Relaxed crystal structures

MgAu2Ga2 (P63/mmc), relaxed in r2SCAN:
{"group": "P6_3/mmc", "cell": {"a": 4.313, "c": 12.184}, "sites": [["Mg", "2b", 0, 0, 0.25], ["Au", "4f", "1/3", "2/3", 0.1348], ["Ga", "4f", "1/3", "2/3", 0.5782]]}

Au2Ga3 (P63/mmc), relaxed in r2SCAN:
{"group": "P6_3/mmc", "cell": {"a": 4.095, "c": 12.931}, "sites": [["Au", "4f", "1/3", "2/3", 0.1432], ["Ga", "2b", 0, 0, 0.25], ["Ga", "4f", "1/3", "2/3", 0.5616]]}

Au2ZnGa2 (P63/mmc), relaxed in r2SCAN:
{"group": "P6_3/mmc", "cell": {"a": 4.035, "c": 13.169}, "sites": [["Au", "4f", "1/3", "2/3", 0.1445], ["Zn", "2b", 0, 0, 0.25], ["Ga", "4f", "1/3", "2/3", 0.5601]]}

Au2HgGa2 (P63/mmc), relaxed in r2SCAN:
{"group": "P6_3/mmc", "cell": {"a": 4.26, "c": 13.04}, "sites": [["Au", "4f", "1/3", "2/3", 0.1334], ["Hg", "2b", 0, 0, 0.25], ["Ga", "4f", "1/3", "2/3", 0.5687]]}

Pt2Sn3 (P63/mmc), relaxed in r2SCAN:
{"group": "P6_3/mmc", "cell": {"a": 4.37, "c": 13.058}, "sites": [["Pt", "4f", "1/3", "2/3", 0.1429], ["Sn", "2b", 0, 0, 0.25], ["Sn", "4f", "1/3", "2/3", 0.5711]]}
